Relaxed structures from a DFT study of the CsCl-type NiAl(110) / about 10 Å of melt-quenched Ti3SiN4 / CsCl-type NiAl(110) junction

They can include metastable forms and reference structures, such as a clean host or a free molecule. Learned potentials proposed many of the starting structures, and made any amorphous part.

The stack (Al80N40Ni80Si10Ti30), relaxed in r2SCAN under constraints:
240
Lattice="9.9204 0 0 3.3068 9.353 0 0 0 42" pbc="T T F"
Ni 1.653 1.169 6.5
Al 4.133 1.169 6.5
Ni 6.614 1.169 6.5
Al 9.094 1.169 6.5
Al 2.48 3.507 6.5
Ni 4.96 3.507 6.5
Al 7.44 3.507 6.5
Ni 9.92 3.507 6.5
Ni 3.307 5.846 6.5
Al 5.787 5.846 6.5
Ni 8.267 5.846 6.5
Al 10.747 5.846 6.5
Al 4.133 8.184 6.5
Ni 6.614 8.184 6.5
Al 9.094 8.184 6.5
Ni 11.574 8.184 6.5
Ni 0 0 8.525
Al 2.48 0 8.525
Ni 4.96 0 8.525
Al 7.44 0 8.525
Al 0.827 2.338 8.525
Ni 3.307 2.338 8.525
Al 5.787 2.338 8.525
Ni 8.267 2.338 8.525
Ni 1.653 4.676 8.525
Al 4.133 4.676 8.525
Ni 6.614 4.676 8.525
Al 9.094 4.676 8.525
Al 2.48 7.015 8.525
Ni 4.96 7.015 8.525
Al 7.44 7.015 8.525
Ni 9.92 7.015 8.525
Ni 1.661 1.173 10.542
Ni 6.619 1.162 10.507
Al 2.496 3.51 10.544
Ni 4.983 3.497 10.537
Ni 9.936 3.523 10.543
Ni 8.257 5.836 10.525
Ni 6.609 8.189 10.514
Ni 11.564 8.202 10.534
Al 4.15 1.159 10.554
Al 9.104 1.18 10.568
Al 7.459 3.497 10.58
Al 5.786 5.84 10.555
Ni 3.3 5.864 10.555
Al 10.736 5.874 10.563
Al 4.125 8.203 10.569
Al 9.086 8.191 10.556
Al 2.481 0.002 12.537
Al 5.82 2.33 12.538
Al 4.145 4.676 12.549
Al 7.415 7.021 12.525
Al 7.455 0.034 12.559
Ni 3.357 2.323 12.563
Al 0.859 2.361 12.572
Ni 1.677 4.708 12.553
Ni 6.622 4.677 12.64
Al 9.112 4.685 12.553
Ni 4.949 7.002 12.59
Ni 9.871 7.119 12.636
Al 12.41 7.063 12.563
Ni 8.289 9.336 12.641
Ni 9.914 0.063 12.671
Ni 8.353 2.314 12.68
Ni 6.499 1.111 14.511
Ni 1.705 1.158 14.545
Al 2.552 3.479 14.519
Ni 8.195 5.85 14.513
Al 10.78 5.978 14.453
Ni 6.604 8.259 14.503
Al 7.481 3.406 14.59
Ni 5.006 3.472 14.574
Ni 3.226 5.806 14.641
Al 4.121 8.225 14.609
Ni 11.537 8.234 14.56
Al 4.117 1.158 14.666
Ni 10.024 3.51 14.652
Al 5.657 5.791 14.661
Al 9.119 1.21 14.954
Al 9.018 8.19 14.959
N 9.578 5.208 15.693
N 6.874 6.729 15.732
N 7.534 1.882 15.997
N 12.442 8.927 16.17
Si 1.186 2.395 16.385
Si 4.003 4.468 16.469
Ti 7.29 0.04 16.873
Ti 6.022 2.756 16.866
Ti 10.997 4.85 16.899
Ti 3.003 7.046 16.862
Ti 5.859 7.863 16.982
N 9.209 7.909 17.015
Ti 8.268 6.04 17.112
N 7.093 4.225 17.734
Ti 0.43 0.423 17.757
N 5.135 1.395 17.82
Ti 3.134 2.129 18.069
N 2.632 0.259 18.19
N 4.229 7.763 18.195
N 9.674 5.254 18.323
N 11.976 6.111 18.304
Ti 7.92 8.92 18.317
Ti 5.642 5.267 18.482
N 6.845 6.92 18.606
N 11.461 8.945 18.618
Ti 10.225 7.313 18.811
Ti 8.537 3.592 18.951
N 9.727 1.907 19.068
Ti 2.812 7.55 19.623
Ti 5.536 8.181 19.705
N 2.337 3.155 19.763
Ti 11.006 4.94 19.76
Ti 8.289 0.874 19.996
N 4.985 4.513 20.005
N 8.879 8.228 20.063
N 7.451 2.66 20.234
N 9.014 4.782 20.546
Ti 7.898 6.55 20.517
Ti 0.956 1.708 20.7
Si 3.791 3.473 20.668
N 11.174 6.691 20.722
N 4.644 1.993 20.926
N 4.056 6.852 20.871
N 12.932 9.311 21.102
Ti 4.377 0.127 21.174
N 2.386 0.539 21.345
Si 6.265 2.211 21.381
N 6.424 7.432 21.466
N 6.994 0.65 21.758
Ti 5.299 5.531 21.809
Ti 8.385 3.697 21.914
Ti 10.07 7.91 21.888
N 3.498 4.364 22.113
Ti 4.537 8.349 22.107
N 9.785 2.367 22.25
Ti 2.557 6.258 22.206
N 6.406 3.577 22.423
N 8.742 6.664 22.56
Ti 8.722 0.525 22.791
N 4.62 0.055 23.185
Ti 2.84 0.965 23.313
Ti 7.014 7.627 23.268
N 11.614 7.823 23.303
N 4.214 6.646 23.373
Si 3.037 4.095 23.757
N 11.547 5.139 23.792
N 8.638 4.136 23.939
N 2.313 2.598 24.009
Ti 10.334 3.084 24.005
N 6.605 5.811 23.981
Si 8.471 5.826 24.115
N 5.42 8.814 24.15
Ti 6.53 3.591 24.363
Ti 3.457 8.105 24.531
Si 11.088 6.64 24.605
Si 5.401 0.252 24.739
N 6.027 1.852 24.769
N 4.412 4.346 24.792
Si 5.068 5.978 24.795
Si 9.163 1.092 25.247
Ni 9.202 7.426 25.498
Al 5.63 9.052 26.187
Al 5.753 2.066 26.708
Al 4.065 4.326 26.699
Al 9.025 4.417 26.816
Al 7.316 6.704 26.811
Al 2.392 6.758 26.809
Ni 4.865 6.804 26.843
Al 10.677 9.041 26.776
Ni 7.97 9.127 26.8
Ni 3.215 1.949 26.947
Al 0.794 2.117 26.856
Ni 8.191 2.054 27.047
Ni 1.578 4.355 26.967
Ni 6.628 4.381 27.031
Ni 3.267 9.094 26.963
Al 8.997 7.893 28.729
Ni 1.582 0.855 28.845
Ni 6.52 0.868 28.801
Ni 4.884 3.221 28.768
Ni 3.196 5.549 28.757
Al 10.628 5.618 28.787
Ni 6.501 7.941 28.776
Al 4.061 0.881 28.864
Al 9.028 0.906 28.932
Al 2.406 3.203 28.858
Al 7.35 3.223 28.946
Ni 9.819 3.257 28.91
Al 5.664 5.596 28.854
Ni 8.15 5.57 28.92
Al 4.05 7.889 28.888
Ni 11.492 7.946 28.853
Al 4.036 4.401 30.844
Ni 11.474 4.408 30.834
Ni 9.812 6.762 30.807
Al 0.763 2.059 30.882
Ni 3.232 2.057 30.859
Al 5.703 2.068 30.862
Ni 8.206 2.08 30.92
Ni 6.508 4.432 30.889
Al 9.008 4.422 30.906
Al 2.386 6.729 30.859
Ni 4.865 6.734 30.897
Al 7.335 6.775 30.863
Ni 3.224 9.062 30.898
Al 5.713 9.074 30.871
Ni 8.207 9.079 30.853
Al 10.657 9.09 30.87
Ni 1.572 0.906 32.895
Al 4.052 0.906 32.895
Ni 6.532 0.906 32.895
Al 9.013 0.906 32.895
Al 2.399 3.245 32.895
Ni 4.879 3.245 32.895
Al 7.359 3.245 32.895
Ni 9.839 3.245 32.895
Ni 3.226 5.583 32.895
Al 5.706 5.583 32.895
Ni 8.186 5.583 32.895
Al 10.666 5.583 32.895
Al 4.052 7.921 32.895
Ni 6.532 7.921 32.895
Al 9.013 7.921 32.895
Ni 11.493 7.921 32.895
Al 0.746 2.075 34.92
Ni 3.226 2.075 34.92
Al 5.706 2.075 34.92
Ni 8.186 2.075 34.92
Ni 1.572 4.414 34.92
Al 4.052 4.414 34.92
Ni 6.532 4.414 34.92
Al 9.013 4.414 34.92
Al 2.399 6.752 34.92
Ni 4.879 6.752 34.92
Al 7.359 6.752 34.92
Ni 9.839 6.752 34.92
Ni 3.226 9.09 34.92
Al 5.706 9.09 34.92
Ni 8.186 9.09 34.92
Al 10.666 9.09 34.92

The stack (Al80N40Ni80Si10Ti30), relaxed in r2SCAN under constraints:
240
Lattice="9.9204 0 0 3.3068 9.353 0 0 0 42" pbc="T T F"
Ni 1.653 1.169 6.5
Al 4.133 1.169 6.5
Ni 6.614 1.169 6.5
Al 9.094 1.169 6.5
Al 2.48 3.507 6.5
Ni 4.96 3.507 6.5
Al 7.44 3.507 6.5
Ni 9.92 3.507 6.5
Ni 3.307 5.846 6.5
Al 5.787 5.846 6.5
Ni 8.267 5.846 6.5
Al 10.747 5.846 6.5
Al 4.133 8.184 6.5
Ni 6.614 8.184 6.5
Al 9.094 8.184 6.5
Ni 11.574 8.184 6.5
Ni 0 0 8.525
Al 2.48 0 8.525
Ni 4.96 0 8.525
Al 7.44 0 8.525
Al 0.827 2.338 8.525
Ni 3.307 2.338 8.525
Al 5.787 2.338 8.525
Ni 8.267 2.338 8.525
Ni 1.653 4.676 8.525
Al 4.133 4.676 8.525
Ni 6.614 4.676 8.525
Al 9.094 4.676 8.525
Al 2.48 7.015 8.525
Ni 4.96 7.015 8.525
Al 7.44 7.015 8.525
Ni 9.92 7.015 8.525
Ni 6.631 1.147 10.499
Ni 1.678 1.208 10.545
Al 4.153 1.168 10.527
Ni 5 3.52 10.519
Al 7.468 3.49 10.547
Al 4.114 8.209 10.544
Ni 6.605 8.206 10.501
Ni 11.553 8.178 10.546
Al 9.109 1.163 10.557
Al 2.496 3.525 10.553
Ni 9.94 3.498 10.559
Ni 8.264 5.821 10.552
Al 10.737 5.842 10.578
Ni 3.29 5.864 10.573
Al 5.777 5.859 10.551
Al 9.084 8.168 10.551
Al 2.439 0.046 12.55
Ni 3.371 2.318 12.517
Al 5.849 2.284 12.513
Al 4.136 4.691 12.544
Al 7.37 7.051 12.495
Al 7.402 0.017 12.556
Al 0.874 2.297 12.64
Ni 8.338 2.317 12.591
Ni 6.655 4.639 12.558
Al 9.134 4.646 12.609
Ni 1.676 4.654 12.634
Ni 9.861 7.018 12.642
Al 12.345 7.009 12.61
Ni 4.882 7.093 12.567
Ni 8.237 9.341 12.577
Ni 13.161 9.336 12.617
Ni 5.011 3.398 14.407
Al 5.742 5.84 14.44
Ni 8.078 5.886 14.403
Ni 6.461 8.271 14.514
Al 4.17 1.161 14.61
Al 2.594 3.401 14.568
Al 7.515 3.486 14.617
Ni 10.112 3.457 14.639
Al 10.759 5.833 14.609
Al 4.023 8.213 14.586
Ni 11.379 8.331 14.634
Ni 6.565 1.125 14.675
Al 9.103 1.213 14.659
Al 8.996 8.16 14.659
Ni 3.31 5.805 14.839
Ni 1.665 1.112 14.906
N 8.345 6.84 16.013
N 5.272 8.808 16.051
N 10.458 4.83 16.217
Si 4.507 4.58 16.269
Si 12.296 7.302 16.287
N 7.62 3.482 16.523
Ti 5.935 2.654 16.763
Ti 7.304 8.464 16.948
Ti 7.108 5.392 17.02
Ti 4.865 7.14 17.023
Ti 7.352 0.352 17.14
Ti 9.459 3.623 17.276
Ti 9.733 6.544 17.353
Ti 2.246 4.686 17.51
Ti 0.95 0.608 17.636
N 3.97 3.463 17.718
N 11.669 6.775 17.844
N 9.325 8.447 17.781
N 9 0.833 18.117
N 6.555 6.98 18.222
N 1.184 2.955 18.279
N 8.875 5.171 18.337
N 6.305 1.594 18.382
N 3.363 0.398 18.455
N 4.181 8.205 18.612
N 6.314 4.419 18.832
Ti 2.922 2.221 19.024
Si 4.635 4.339 19.113
N 3.499 5.559 19.125
Si 2.884 7.15 19.132
Ti 8.671 9.268 19.309
Si 6.498 2.828 19.567
Ti 7.673 6.02 19.648
Ti 5.921 8.287 19.556
Ti 8.501 0.638 19.981
Ti 10.271 2.97 20.211
N 4.851 2.973 20.339
N 7.985 2.818 20.421
N 12.161 8.006 20.447
N 8.96 7.301 20.486
N 6.709 0.491 20.682
N 2.094 2.667 20.775
N 7.02 9.342 21.216
N 7.052 5.364 21.548
Ti 10.371 8.062 21.542
N 9.701 4.246 21.744
Si 8.013 3.882 21.798
Ti 5.22 1.036 21.882
Ti 3.453 3.44 21.874
N 5.38 7.525 21.879
N 3.84 5.384 21.984
Ti 7.711 7.579 22.027
Si 10.18 1.12 22.091
Si 5.493 5.808 22.203
Ti 3.163 7.498 22.296
Si 5.579 9.233 22.278
N 11.251 6.639 22.811
N 12.233 9.299 22.754
Si 10.694 5.034 22.891
N 9.317 8.89 23.069
N 4.32 2.078 23.253
N 7.545 3.179 23.356
N 1.982 3.897 23.366
Ti 7.629 1.069 23.698
N 5.617 5.407 23.908
N 2.514 0.071 24.026
Ti 9.673 2.972 24.135
Ti 3.479 5.335 24.085
Ti 5.473 3.307 24.293
N 9.619 5.096 24.305
N 7.73 7.245 24.308
Ti 9.762 7.192 24.268
N 3.669 7.386 24.337
Ti 4.595 0.078 24.395
Ti 2.697 2.361 24.401
Ti 0.447 0.081 24.517
Ti 7.597 5.204 24.485
Ti 5.71 7.347 24.71
N 8.854 1.403 25.132
N 3.844 3.858 25.406
Al 9.83 4.927 26.339
Al 3.117 7.136 26.295
Ni 5.74 0.155 26.587
Al 8.231 0.188 26.585
Ni 4.037 2.309 26.621
Ni 2.389 4.661 26.588
Al 8.05 7.218 26.569
Ni 10.549 7.293 26.647
Al 1.37 2.275 26.712
Al 6.474 2.467 26.719
Ni 8.87 2.656 26.671
Al 3.13 0.088 26.799
Al 4.871 4.816 26.77
Ni 7.264 4.821 26.766
Ni 5.638 7.09 26.991
Ni 4.081 9.224 26.982
Ni 10.568 3.679 28.55
Ni 7.307 1.255 28.636
Al 11.429 5.948 28.564
Ni 8.964 5.962 28.591
Al 4.81 1.234 28.705
Al 9.742 1.298 28.715
Al 3.128 3.571 28.688
Ni 5.606 3.586 28.732
Ni 3.951 5.954 28.703
Al 9.756 8.3 28.695
Ni 12.243 8.252 28.664
Ni 2.31 1.227 28.784
Al 8.111 3.614 28.752
Ni 7.288 8.218 28.794
Al 6.491 5.887 28.851
Al 4.815 8.238 28.927
Ni 5.608 0.046 30.739
Al 8.088 0.077 30.72
Ni 3.939 2.413 30.729
Al 6.431 2.386 30.736
Al 1.462 2.462 30.721
Al 4.768 4.741 30.749
Ni 2.304 4.792 30.697
Al 9.758 4.762 30.69
Al 3.129 7.101 30.749
Ni 10.602 7.089 30.697
Ni 0.621 0.125 30.788
Al 3.144 0.077 30.783
Ni 8.9 2.413 30.771
Ni 7.268 4.705 30.812
Ni 5.637 7.053 30.83
Al 8.135 7.057 30.753
Ni 2.313 1.245 32.771
Al 4.793 1.245 32.771
Ni 7.273 1.245 32.771
Al 9.753 1.245 32.771
Al 3.14 3.583 32.771
Ni 5.62 3.583 32.771
Al 8.1 3.583 32.771
Ni 10.58 3.583 32.771
Ni 3.966 5.922 32.771
Al 6.446 5.922 32.771
Ni 8.927 5.922 32.771
Al 11.407 5.922 32.771
Al 4.793 8.26 32.771
Ni 7.273 8.26 32.771
Al 9.753 8.26 32.771
Ni 12.233 8.26 32.771
Ni 0.66 0.076 34.796
Al 3.14 0.076 34.796
Ni 5.62 0.076 34.796
Al 8.1 0.076 34.796
Al 1.486 2.414 34.796
Ni 3.966 2.414 34.796
Al 6.446 2.414 34.796
Ni 8.927 2.414 34.796
Ni 2.313 4.753 34.796
Al 4.793 4.753 34.796
Ni 7.273 4.753 34.796
Al 9.753 4.753 34.796
Al 3.14 7.091 34.796
Ni 5.62 7.091 34.796
Al 8.1 7.091 34.796
Ni 10.58 7.091 34.796

The stack (Al80N40Ni80Si10Ti30), relaxed in r2SCAN under constraints:
240
Lattice="9.9204 0 0 3.3068 9.353 0 0 0 42" pbc="T T F"
Ni 1.653 1.169 6.5
Al 4.133 1.169 6.5
Ni 6.614 1.169 6.5
Al 9.094 1.169 6.5
Al 2.48 3.507 6.5
Ni 4.96 3.507 6.5
Al 7.44 3.507 6.5
Ni 9.92 3.507 6.5
Ni 3.307 5.846 6.5
Al 5.787 5.846 6.5
Ni 8.267 5.846 6.5
Al 10.747 5.846 6.5
Al 4.133 8.184 6.5
Ni 6.614 8.184 6.5
Al 9.094 8.184 6.5
Ni 11.574 8.184 6.5
Ni 0 0 8.525
Al 2.48 0 8.525
Ni 4.96 0 8.525
Al 7.44 0 8.525
Al 0.827 2.338 8.525
Ni 3.307 2.338 8.525
Al 5.787 2.338 8.525
Ni 8.267 2.338 8.525
Ni 1.653 4.676 8.525
Al 4.133 4.676 8.525
Ni 6.614 4.676 8.525
Al 9.094 4.676 8.525
Al 2.48 7.015 8.525
Ni 4.96 7.015 8.525
Al 7.44 7.015 8.525
Ni 9.92 7.015 8.525
Al 4.13 1.142 10.538
Ni 1.634 1.179 10.517
Ni 6.605 1.163 10.547
Al 2.485 3.511 10.549
Ni 4.964 3.46 10.527
Al 5.796 5.823 10.545
Ni 6.597 8.146 10.529
Al 4.119 8.194 10.541
Ni 11.563 8.223 10.529
Al 9.085 1.195 10.556
Al 7.453 3.504 10.55
Ni 9.935 3.545 10.553
Ni 8.289 5.846 10.564
Ni 3.322 5.856 10.563
Al 10.747 5.871 10.563
Al 9.091 8.178 10.567
Al 2.448 0.003 12.496
Al 10.74 2.381 12.541
Al 4.195 4.601 12.511
Al 12.354 7.064 12.521
Al 7.408 0.045 12.592
Ni 9.876 0.028 12.591
Ni 3.334 2.281 12.563
Al 5.798 2.335 12.608
Ni 8.27 2.376 12.616
Ni 6.665 4.649 12.569
Al 9.128 4.698 12.641
Ni 11.577 4.715 12.575
Ni 4.952 7.017 12.557
Al 7.452 6.98 12.579
Ni 8.271 9.345 12.594
Ni 9.9 7.043 12.669
Ni 3.337 5.824 14.299
Ni 1.616 1.162 14.447
Ni 6.391 8.123 14.402
Al 2.527 3.471 14.508
Ni 11.445 8.143 14.52
Al 4.109 1.102 14.622
Al 9.127 1.189 14.608
Al 5.776 5.828 14.569
Ni 6.631 1.287 14.67
Ni 4.96 3.496 14.706
Ni 9.966 3.478 14.676
Al 7.475 3.605 14.662
Ni 8.397 5.847 14.714
Al 3.966 8.125 14.719
Al 8.99 8.196 14.713
Al 10.922 5.773 14.915
N 7.432 8.9 15.774
Si 7.583 0.026 16.308
Si 4.008 2.674 16.647
Ti 3.427 6.101 16.651
Ti 5.462 9.267 16.656
N 3.954 7.984 16.754
N 11.475 5.498 16.93
Ti 8.337 2.417 16.979
Ti 1.432 3.207 17.004
Ti 6.17 4.532 17.034
Ti 9.406 5.303 17.114
Ti 7.707 7.716 17.273
N 1.127 1.293 17.714
N 7.431 5.823 17.904
N 7.95 0.687 17.991
N 9.581 3.514 17.962
N 6.857 3.093 18.095
Ti 5.876 1.307 18.204
Ti 12.987 9.116 18.191
N 4.574 5.321 18.3
N 9.041 8.501 18.382
N 6.349 8.598 18.387
Ti 2.917 1.381 18.724
Si 4.05 3.769 18.914
Ti 11.642 5.624 18.996
N 2.27 3.589 19.111
N 9.766 5.805 19.118
Ti 8.089 4.267 19.206
Ti 6.061 6.428 19.246
N 11.727 7.67 19.217
Si 9.995 7.51 19.392
Ti 10.391 2.398 19.461
Ti 7.654 8.798 20.02
N 0.265 0.356 20.082
Ti 7.994 0.951 20.145
N 5.975 1.073 20.259
N 8.564 2.72 20.54
N 4.44 3.66 20.648
N 6.807 5.011 20.561
N 3.299 1.098 20.728
N 6.375 7.592 20.885
Si 4.74 1.997 20.985
N 9.294 7.708 20.996
Ti 2.936 8.091 20.982
N 2.25 5.824 21.076
Ti 2.536 3.99 21.302
N 1.054 2.7 21.419
Ti 7.958 6.292 21.475
Ti 1.571 0.818 21.671
N 11.418 9.133 21.76
Si 9.437 3.255 21.978
N 9.426 4.998 22.009
Ti 5.816 4.301 22.066
Ti 10.662 6.456 22.189
Ti 6.236 0.081 22.362
N 5.336 2.238 22.585
Ti 5.743 7.429 22.728
N 3.995 8.528 22.71
N 4.813 5.689 22.922
N 7.603 9.32 23.209
N 7.479 6.388 23.285
N 2.789 3.821 23.387
Ti 11.981 8.543 23.596
N 1.754 1.495 23.75
N 6.892 3.906 23.768
N 12.11 6.534 23.808
N 10.018 7.923 23.758
Ti 3.759 1.684 23.917
Ti 8.762 4.648 23.949
Si 3.438 5.336 23.902
Si 6.472 2.236 24
Si 1.413 3.151 24.363
Ti 8.044 7.956 24.41
Ti 4.565 9.141 24.536
Ti 6.125 5.622 24.695
Si 10.575 6.481 24.728
N 5.914 7.727 24.761
N 5.179 2.17 25.281
N 12.638 9.021 25.399
N 4.207 5.228 25.477
Al 4.642 3.58 26.529
Ni 3.881 1.169 26.584
Al 6.361 1.288 26.644
Al 6.281 8.184 26.636
Ni 8.893 1.282 26.69
Ni 2.116 3.533 26.69
Al 9.662 3.616 26.656
Al 8.038 5.951 26.717
Al 11.269 8.326 26.677
Ni 7.251 3.664 26.79
Al 3.046 5.936 26.846
Ni 10.522 6.001 26.829
Al 1.476 1.319 26.886
Ni 8.791 8.309 26.871
Ni 3.796 8.456 26.938
Ni 5.542 5.793 27.046
Ni 7.138 0.131 28.709
Al 3.084 2.427 28.717
Ni 5.544 2.446 28.684
Al 8.024 2.456 28.726
Ni 12.105 7.196 28.75
Ni 2.199 0.069 28.801
Al 4.656 0.134 28.756
Ni 10.48 2.461 28.792
Ni 3.921 4.706 28.787
Al 6.438 4.719 28.849
Ni 8.929 4.819 28.763
Al 11.366 4.766 28.764
Al 4.656 7.126 28.813
Ni 7.143 7.118 28.761
Al 9.639 7.143 28.808
Al 9.614 0.163 28.857
Al 1.392 1.278 30.805
Ni 3.865 1.267 30.791
Al 6.344 1.282 30.772
Ni 8.818 1.316 30.81
Ni 2.262 3.607 30.773
Al 4.722 3.586 30.802
Ni 7.206 3.6 30.837
Al 9.682 3.631 30.802
Al 3.047 5.948 30.785
Ni 5.535 5.938 30.811
Al 8.019 5.955 30.803
Ni 10.5 5.966 30.783
Ni 3.849 8.281 30.838
Al 6.341 8.281 30.807
Ni 8.808 8.308 30.804
Al 11.293 8.315 30.801
Ni 2.217 0.105 32.823
Al 4.697 0.105 32.823
Ni 7.177 0.105 32.823
Al 9.657 0.105 32.823
Al 3.044 2.443 32.823
Ni 5.524 2.443 32.823
Al 8.004 2.443 32.823
Ni 10.484 2.443 32.823
Ni 3.87 4.782 32.823
Al 6.35 4.782 32.823
Ni 8.83 4.782 32.823
Al 11.311 4.782 32.823
Al 4.697 7.12 32.823
Ni 7.177 7.12 32.823
Al 9.657 7.12 32.823
Ni 12.137 7.12 32.823
Al 1.39 1.274 34.848
Ni 3.87 1.274 34.848
Al 6.35 1.274 34.848
Ni 8.83 1.274 34.848
Ni 2.217 3.612 34.848
Al 4.697 3.612 34.848
Ni 7.177 3.612 34.848
Al 9.657 3.612 34.848
Al 3.044 5.951 34.848
Ni 5.524 5.951 34.848
Al 8.004 5.951 34.848
Ni 10.484 5.951 34.848
Ni 3.87 8.289 34.848
Al 6.35 8.289 34.848
Ni 8.83 8.289 34.848
Al 11.311 8.289 34.848

One of the parted halves (Al40N40Ni41Si10Ti30), relaxed in r2SCAN with the first 32 atoms held:
161
Lattice="9.9204 0 0 3.3068 9.353 0 0 0 42" pbc="T T F"
Ni 1.653 1.169 6.5
Al 4.133 1.169 6.5
Ni 6.614 1.169 6.5
Al 9.094 1.169 6.5
Al 2.48 3.507 6.5
Ni 4.96 3.507 6.5
Al 7.44 3.507 6.5
Ni 9.92 3.507 6.5
Ni 3.307 5.846 6.5
Al 5.787 5.846 6.5
Ni 8.267 5.846 6.5
Al 10.747 5.846 6.5
Al 4.133 8.184 6.5
Ni 6.614 8.184 6.5
Al 9.094 8.184 6.5
Ni 11.574 8.184 6.5
Ni 0 0 8.525
Al 2.48 0 8.525
Ni 4.96 0 8.525
Al 7.44 0 8.525
Al 0.827 2.338 8.525
Ni 3.307 2.338 8.525
Al 5.787 2.338 8.525
Ni 8.267 2.338 8.525
Ni 1.653 4.676 8.525
Al 4.133 4.676 8.525
Ni 6.614 4.676 8.525
Al 9.094 4.676 8.525
Al 2.48 7.015 8.525
Ni 4.96 7.015 8.525
Al 7.44 7.015 8.525
Ni 9.92 7.015 8.525
Ni 1.665 1.172 10.539
Ni 6.622 1.157 10.507
Al 2.497 3.51 10.541
Ni 4.984 3.495 10.537
Ni 9.937 3.52 10.537
Ni 8.255 5.831 10.523
Ni 6.609 8.188 10.512
Ni 11.566 8.199 10.535
Al 4.152 1.156 10.551
Al 9.106 1.175 10.566
Al 7.459 3.492 10.576
Al 5.785 5.839 10.553
Ni 3.298 5.865 10.557
Al 10.735 5.873 10.561
Al 4.124 8.203 10.569
Al 9.086 8.187 10.554
Al 5.821 2.321 12.533
Ni 1.676 4.711 12.546
Al 4.143 4.675 12.547
Al 9.114 4.675 12.549
Al 7.411 7.015 12.52
Al 5.79 9.349 12.535
Al 7.459 0.023 12.56
Ni 3.359 2.32 12.556
Al 0.861 2.357 12.566
Ni 6.622 4.668 12.629
Ni 4.944 6.999 12.588
Ni 9.869 7.111 12.635
Al 12.408 7.064 12.572
Ni 8.29 9.327 12.635
Ni 9.915 0.06 12.674
Ni 8.357 2.303 12.669
Al 10.777 5.972 14.448
Ni 6.501 1.091 14.5
Ni 1.699 1.155 14.537
Al 2.559 3.482 14.504
Ni 8.189 5.838 14.503
Ni 6.611 8.247 14.499
Al 7.483 3.397 14.572
Ni 5.004 3.466 14.562
Ni 10.039 3.485 14.648
Al 5.657 5.78 14.649
Al 4.128 8.216 14.61
Ni 11.532 8.236 14.585
Al 4.116 1.151 14.655
Ni 3.222 5.809 14.662
Al 9.016 8.172 14.949
Al 9.109 1.197 14.985
N 9.574 5.179 15.674
N 6.867 6.717 15.726
N 7.534 1.906 15.959
N 12.393 8.96 16.204
Si 1.247 2.39 16.381
Si 4.02 4.461 16.468
Ti 6.032 2.743 16.843
Ti 11.012 4.836 16.872
Ti 2.972 7.082 16.866
Ti 7.146 0.085 16.951
Ti 5.834 7.819 16.992
N 9.2 7.846 17.008
Ti 8.271 6.01 17.095
Ti 0.424 0.424 17.71
N 7.092 4.196 17.74
N 5.285 1.265 17.768
Ti 3.187 2.075 18.066
N 2.681 0.223 18.156
N 4.193 7.813 18.203
N 9.685 5.19 18.296
N 11.973 6.089 18.286
Ti 7.927 8.839 18.355
Ti 5.668 5.225 18.505
N 6.826 6.908 18.604
N 11.387 8.893 18.631
Ti 10.205 7.246 18.789
Ti 8.556 3.56 18.922
N 9.689 1.86 19.009
Ti 2.785 7.553 19.638
N 2.281 3.088 19.731
Ti 11.011 4.893 19.749
Ti 5.545 8.181 19.724
Ti 8.25 0.829 19.982
N 4.856 4.446 19.964
N 8.878 8.127 20.074
N 7.456 2.65 20.231
N 9.055 4.746 20.53
Ti 7.842 6.494 20.546
Ti 0.939 1.664 20.643
Si 3.705 3.394 20.671
N 11.217 6.591 20.729
N 4.611 1.938 20.831
N 4.079 6.851 20.795
N 12.869 9.279 21.071
Ti 4.435 0.075 21.231
Si 6.223 2.165 21.297
N 2.375 0.533 21.36
N 6.866 0.567 21.644
Ti 5.221 5.51 21.606
N 6.449 7.442 21.555
Ti 8.391 3.643 21.843
Ti 10.079 7.798 21.827
N 3.402 4.249 22.129
Ti 4.502 8.34 22.077
N 9.786 2.325 22.199
Ti 2.575 6.177 22.308
N 6.355 3.526 22.38
N 8.722 6.628 22.561
Ti 8.572 0.445 22.807
N 4.587 0.206 23.329
Ti 2.78 0.986 23.335
N 4.268 6.623 23.274
N 11.62 7.833 23.274
Ti 6.985 7.654 23.416
Si 3.08 3.993 23.849
N 8.651 4.1 23.892
Ti 10.172 2.856 23.999
N 1.862 5.241 23.968
Si 8.554 5.805 24.134
N 5.373 8.803 24.058
N 2.205 2.569 24.19
Ti 6.548 3.615 24.19
N 6.722 5.821 24.351
N 7.043 1.479 24.497
Ti 3.56 8.184 24.53
Si 5.858 0.182 24.567
N 4.642 4.188 24.638
Si 11.24 6.72 24.716
Si 4.972 5.919 24.772
Si 8.722 1.164 25.251
Ni 9.305 7.48 25.339
